Relaxed crystal structures

LiMnFeO4 (Imma), relaxed in r2SCAN+rVV10:
{"group": "Imma", "cell": {"a": 5.685, "b": 5.711, "c": 8.169}, "sites": [["Mn", "4a", 0, 0, 0], ["Li", "4d", 0.25, 0.25, 0.75], ["Fe", "4e", 0, 0.25, 0.3602], ["O", "8h", 0, -0.0041, 0.2262], ["O", "8i", 0.225, 0.25, -0.0002]]}

LiFe2F6 (P42/mnm), relaxed in r2SCAN+rVV10:
{"group": "P4_2/mnm", "cell": {"a": 4.641, "c": 9.022}, "sites": [["Li", "2a", 0, 0, 0], ["Fe", "4e", 0, 0, 0.3379], ["F", "4f", 0.2927, 0.2927, 0], ["F", "8j", 0.2975, 0.2975, 0.3311]]}

Li3FeN2 (I-42d), relaxed in r2SCAN+rVV10:
{"group": "I-42d", "cell": {"a": 4.777, "c": 9.402}, "sites": [["Fe", "4a", 0, 0, 0], ["Li", "4b", 0, 0, 0.5], ["Li", "8c", 0, 0, 0.2613], ["N", "8d", 0.2175, 0.25, 0.125]]}

Li5Fe2N4 (C2), relaxed in r2SCAN+rVV10:
{"group": "C2", "cell": {"a": 6.505, "b": 9.164, "c": 4.668, "beta": 132.63}, "sites": [["Fe", "2a", 0, 0, 0], ["Fe", "2b", 0, 0.7577, 0.5], ["Li", "2a", 0, 0.5013, 0], ["Li", "2b", 0, 0.1927, 0.5], ["Li", "2a", 0, 0.2654, 0], ["Li", "2a", 0, 0.7386, 0], ["Li", "2b", 0, 0.4768, 0.5], ["N", "4c", 0.2681, 0.1276, 0.074], ["N", "4c", 0.7823, 0.8692, 0.5324]]}

Li3Mg2Fe2N4 (C2), relaxed in r2SCAN+rVV10:
{"group": "C2", "cell": {"a": 6.794, "b": 9.445, "c": 4.863, "beta": 134.71}, "sites": [["Fe", "2a", 0, 0, 0], ["Fe", "2b", 0, 0.7752, 0.5], ["Mg", "2a", 0, 0.5048, 0], ["Mg", "2b", 0, 0.232, 0.5], ["Li", "2a", 0, 0.2491, 0], ["Li", "2a", 0, 0.7587, 0], ["Li", "2b", 0, 0.507, 0.5], ["N", "4c", 0.272, 0.1395, 0.0467], ["N", "4c", 0.7497, 0.8767, 0.5073]]}

Li5Fe2N4 (I222), relaxed in r2SCAN+rVV10:
{"group": "I222", "cell": {"a": 4.742, "b": 9.267, "c": 4.749}, "sites": [["Fe", "2a", 0, 0, 0], ["Fe", "2c", 0, 0, 0.5], ["Li", "2d", 0, 0.5, 0], ["Li", "4g", 0, 0.2605, 0], ["Li", "4h", 0.5, 0.2087, 0], ["N", "8k", 0.2026, 0.1206, 0.2665]]}

LiFe2RuO6 (R3), relaxed in r2SCAN+rVV10:
{"group": "R3", "cell": {"a": 4.993, "c": 13.581}, "sites": [["Ru", "3a", 0, 0, 0.158], ["Fe", "3a", 0, 0, 0.3643], ["Fe", "3a", 0, 0, 0.6499], ["Li", "3a", 0, 0, 0.866], ["O", "9b", 0.2895, -0.0158, 0.2535], ["O", "9b", -0.325, -0.0146, 0.7524]]}

Li3Fe5S8 (P-4), relaxed in r2SCAN+rVV10:
{"group": "P-4", "cell": {"a": 5.459, "c": 10.274}, "sites": [["Fe", "1a", 0, 0, 0], ["Fe", "1c", 0.5, 0.5, 0], ["Fe", "2g", 0, 0.5, 0.2484], ["Fe", "1d", 0.5, 0.5, 0.5], ["Li", "1b", 0, 0, 0.5], ["Li", "2g", 0, 0.5, 0.7499], ["S", "4h", 0.2347, 0.2619, 0.1205], ["S", "4h", 0.2485, 0.7229, 0.3745]]}

Li2Fe5S8 (P-4), relaxed in r2SCAN+rVV10:
{"group": "P-4", "cell": {"a": 5.375, "c": 10.243}, "sites": [["Fe", "1a", 0, 0, 0], ["Fe", "1c", 0.5, 0.5, 0], ["Fe", "2g", 0, 0.5, 0.2581], ["Fe", "1d", 0.5, 0.5, 0.5], ["Li", "2g", 0, 0.5, 0.7336], ["S", "4h", 0.2377, 0.252, 0.1234], ["S", "4h", 0.2376, 0.725, 0.3827]]}

Li2Fe5S8 (P2), relaxed in r2SCAN+rVV10:
{"group": "P2", "cell": {"a": 5.362, "b": 10.286, "c": 5.352, "beta": 90.41}, "sites": [["Fe", "1a", 0, 0, 0], ["Fe", "1d", 0.5, 0.003, 0.5], ["Fe", "1c", 0.5, 0.2443, 0], ["Fe", "1b", 0, 0.742, 0.5], ["Fe", "1d", 0.5, 0.4862, 0.5], ["Li", "1a", 0, 0.4814, 0], ["Li", "1c", 0.5, 0.7396, 0], ["S", "2e", 0.2427, 0.1217, 0.241], ["S", "2e", 0.7252, 0.3597, 0.26], ["S", "2e", 0.7616, 0.8768, 0.2551], ["S", "2e", 0.7532, 0.6166, 0.7256]]}

Li3Fe5S8 (P-42m), relaxed in r2SCAN+rVV10:
{"group": "P-42m", "cell": {"a": 5.276, "c": 11.08}, "sites": [["Fe", "2e", 0.5, 0, 0], ["Fe", "2g", 0, 0, 0.2465], ["Fe", "1c", 0, 0, 0.5], ["Li", "2h", 0.5, 0.5, 0.2408], ["Li", "1b", 0.5, 0.5, 0.5], ["S", "4n", 0.2429, 0.2429, 0.1187], ["S", "4n", 0.2319, 0.2319, 0.6282]]}

Li2FeS2 (P3m1), relaxed in r2SCAN+rVV10:
{"group": "P3m1", "cell": {"a": 3.87, "c": 6.162}, "sites": [["Li", "1a", 0, 0, 0], ["Fe", "1b", "1/3", "2/3", 0.5904], ["Li", "1c", "2/3", "1/3", 0.3087], ["S", "1b", "1/3", "2/3", 0.211], ["S", "1c", "2/3", "1/3", 0.7108]]}

Li3Fe5S8 (I-4), relaxed in r2SCAN+rVV10:
{"group": "I-4", "cell": {"a": 5.435, "c": 20.721}, "sites": [["Fe", "2a", 0, 0, 0], ["Li", "2b", 0, 0, 0.5], ["Fe", "4f", 0, 0.5, 0.1264], ["Li", "4f", 0, 0.5, 0.8771], ["Fe", "4e", 0, 0, 0.2478], ["S", "8g", 0.7365, 0.7542, 0.8112], ["S", "8g", 0.7469, 0.2213, 0.9375]]}

Li3Fe5S8 (P1), relaxed in r2SCAN+rVV10:
{"group": "P1", "cell": {"a": 6.488, "b": 7.694, "c": 6.19, "alpha": 89.93, "beta": 89.97, "gamma": 90.35}, "sites": [["Fe", "1a", 0.078, 0.125, 0], ["Fe", "1a", 0.906, 0.8693, 0.4901], ["Fe", "1a", 0.5626, 0.3731, -0.009], ["Fe", "1a", 0.4027, 0.6224, 0.4829], ["Fe", "1a", 0.0654, 0.62, -0.022], ["Li", "1a", 0.8966, 0.3743, 0.4881], ["Li", "1a", 0.5768, 0.8724, -0.0122], ["Li", "1a", 0.3968, 0.1193, 0.4879], ["S", "1a", 0.0477, 0.1104, 0.3606], ["S", "1a", 0.9309, 0.8754, 0.8527], ["S", "1a", 0.5494, 0.385, 0.3517], ["S", "1a", 0.4008, 0.6095, 0.8541], ["S", "1a", 0.0738, 0.6354, 0.3532], ["S", "1a", 0.895, 0.3688, 0.8835], ["S", "1a", 0.5781, 0.8582, 0.3816], ["S", "1a", 0.4041, 0.1334, 0.8772]]}
